Relaxed structures from a DFT study of these cases:
- solid C6H16F4N2Si (SMILES C[N+]1(C)CC[N+](C)(C)[Si-2]1(F)(F)(F)F); molecular crystal, 2 formula units per primitive cell
- gaseous C6H16F4N2Si (SMILES C[N+]1(C)CC[N+](C)(C)[Si-2]1(F)(F)(F)F); 2 formula units per primitive cell

They can include metastable forms, forms that only their symmetry keeps from distorting, and reference structures, such as a clean host or a free molecule. Many lattices were held, and may come from another functional.

The crystal (C6H16F4N2Si), relaxed in rev-vdW-DF2 with the lattice free:
{"group": "P2_1", "cell": {"a": 6.305, "b": 10.634, "c": 7.642, "beta": 113.04}, "sites": [["C", "2a", 0.0098, 0.6224, 0.0627], ["C", "2a", 0.0632, 0.1329, 0.3573], ["C", "2a", 0.1287, 0.0282, 0.2538], ["C", "2a", 0.1593, 0.3491, 0.4565], ["C", "2a", 0.3241, 0.988, 0.0416], ["C", "2a", 0.4247, 0.1856, 0.6216], ["F", "2a", 0.1954, 0.3325, 0.1079], ["F", "2a", 0.4045, 0.6246, 0.6305], ["F", "2a", 0.4247, 0.8531, 0.636], ["F", "2a", 0.4798, 0.7323, 0.9302], ["H", "2a", 0.0177, 0.4639, 0.8157], ["H", "2a", 0.0233, 0.096, 0.4757], ["H", "2a", 0.0266, 0.3798, 0.3213], ["H", "2a", 0.044, 0.1728, 0.836], ["H", "2a", 0.0799, 0.3373, 0.561], ["H", "2a", 0.0913, 0.6825, 0.7385], ["H", "2a", 0.1065, 0.537, 0.1285], ["H", "2a", 0.1194, 0.6846, 0.0198], ["H", "2a", 0.2137, 0.9043, 0.9942], ["H", "2a", 0.2748, 0.9735, 0.3519], ["H", "2a", 0.2975, 0.4192, 0.5074], ["H", "2a", 0.3481, 0.2001, 0.7271], ["H", "2a", 0.3628, 0.025, 0.9235], ["H", "2a", 0.4196, 0.7435, 0.3397], ["H", "2a", 0.4701, 0.0863, 0.6192], ["H", "2a", 0.4857, 0.9629, 0.1589], ["N", "2a", 0.2001, 0.0856, 0.1064], ["N", "2a", 0.256, 0.2258, 0.4303], ["Si", "2a", 0.4098, 0.2348, 0.237]]}

A free molecule (6 C, 4 F, 16 H, 2 N and 1 Si atoms), relaxed in rev-vdW-DF2:
29
pbc="F F F"
H 0.6 -2.797 -0.144
H 2.261 -2.336 -0.594
H 1.045 -2.643 -1.887
H 1.617 -0.593 -2.796
H 1.395 0.953 -1.9
H 2.727 -0.129 -1.454
H -0.152 2.788 0.639
H -0.768 2.307 2.239
H -1.931 2.661 0.91
H -2.928 0.619 1.351
H -1.709 0.109 2.576
H -2.043 -0.94 1.186
H -1.154 -1.474 -0.705
H -0.743 -0.754 -2.283
H -2.187 0.812 -0.945
H -0.564 1.508 -1.187
F 0.215 -1.411 1.576
F 1.573 1.375 0.394
F 2.538 -0.713 1.2
F 0.961 0.643 2.655
C 1.204 -2.245 -0.87
C 1.692 -0.096 -1.813
C -0.942 2.239 1.159
C -1.966 0.101 1.51
C -0.604 -0.655 -1.191
C -1.115 0.689 -0.703
N 0.829 -0.806 -0.833
N -0.895 0.807 0.761
Si 1.044 -0.021 1.15
